Relaxed point defects in ScIr3 (Pm-3m)

Each is one defect in a periodic cell, named by the atoms that it adds and removes. Nearby atoms may have rearranged, and its site needn't be the most stable one. Unless it was free, the lattice is the bulk crystal's, which may come from another functional.

Cu in place of one Sc atom (CuIr36Sc11), relaxed in r2SCAN:
48
Lattice="3.9184 7.8368 3.9184 3.9184 3.9184 -7.8368 -7.8368 3.9184 3.9184" pbc="T T T"
Ir 2.011 3.918 -5.93
Ir 3.918 5.827 -5.93
Ir 1.959 1.959 -3.918
Sc 0.002 3.918 -3.921
Ir -2.006 5.925 -3.917
Ir 1.962 5.883 -3.92
Sc 0.018 7.836 -3.919
Sc 3.939 7.837 -3.939
Ir 5.93 9.846 -3.918
Ir -1.959 3.918 -1.959
Ir 1.965 3.918 -1.957
Ir -3.917 5.925 -2.006
Ir -0.002 5.879 -1.953
Ir 3.918 5.878 -1.959
Ir -2.014 7.838 -2.014
Ir 1.974 7.837 -1.974
Ir 3.92 9.79 -1.962
Ir 1.957 11.756 -1.965
Ir 0 9.791 -1.947
Cu 0 0 0
Sc -3.921 3.918 0.002
Sc -0.003 3.933 -0.003
Ir -1.953 5.879 -0.002
Ir 1.947 5.882 0
Sc -3.919 7.836 0.018
Sc 0 7.837 0
Sc 3.919 7.837 -0.018
Ir -1.947 9.791 0
Ir 1.953 9.794 0.002
Sc 0.003 11.74 0.003
Ir 0 5.882 1.947
Ir -3.918 1.959 1.959
Ir -5.93 3.918 2.011
Ir -1.957 3.918 1.965
Ir 1.959 3.918 1.959
Ir -3.92 5.883 1.962
Ir -1.974 7.837 1.974
Ir 2.014 7.835 2.014
Ir 3.917 9.749 2.006
Ir 0.002 9.794 1.953
Ir -1.965 11.756 1.957
Ir -5.93 5.827 3.918
Ir -1.959 5.878 3.918
Sc -3.939 7.837 3.939
Sc -0.018 7.837 3.919
Ir 2.006 9.749 3.917
Ir -1.962 9.79 3.92
Ir -3.918 9.846 5.93

Cu in place of one Ir atom (CuIr35Sc12), relaxed in r2SCAN:
48
Lattice="3.9184 7.8368 3.9184 3.9184 3.9184 -7.8368 -7.8368 3.9184 3.9184" pbc="T T T"
Ir 1.957 3.937 -5.876
Ir 0.001 5.879 -5.876
Cu 3.918 5.878 -5.878
Sc -0.003 3.921 -3.907
Ir 1.959 5.879 -3.937
Sc 0 7.837 -3.918
Sc 3.92 7.846 -3.906
Ir 1.963 9.799 -3.914
Ir 5.878 9.796 -3.918
Ir -0.003 1.959 -1.951
Ir 1.959 3.918 -1.959
Ir -3.919 5.886 -1.96
Ir 0.001 5.893 -1.972
Ir 1.965 7.843 -1.957
Ir -1.957 7.854 -1.959
Ir -0.001 9.795 -1.961
Ir 3.934 9.813 -1.952
Ir -1.957 11.736 -1.961
Ir 1.959 11.755 -1.959
Ir -1.967 1.961 0.015
Sc -0.001 3.932 -0.014
Ir -1.959 5.878 0
Ir 1.963 5.88 -0.004
Sc -3.917 7.823 0.014
Sc 0.005 7.832 0.001
Sc 3.918 7.837 0
Ir -1.951 9.794 -0.015
Ir 1.968 9.797 -0.003
Ir 5.874 9.793 0.004
Sc 0.004 11.754 0.003
Ir 1.956 13.712 -0.004
Ir -1.961 3.901 1.959
Ir -3.92 5.862 1.972
Ir 0.001 5.869 1.96
Ir -1.952 7.835 1.96
Ir 1.954 7.839 1.956
Ir -3.915 9.796 1.951
Ir 0 9.796 1.959
Ir -1.954 11.753 1.963
Ir 1.952 11.757 1.958
Ir -5.877 5.877 3.937
Sc -3.915 7.834 3.907
Sc -0.004 7.838 3.915
Sc 3.916 7.828 3.906
Ir -1.968 9.795 3.922
Sc -0.005 11.759 3.918
Ir -3.934 9.779 5.871
Ir -1.965 11.748 5.876
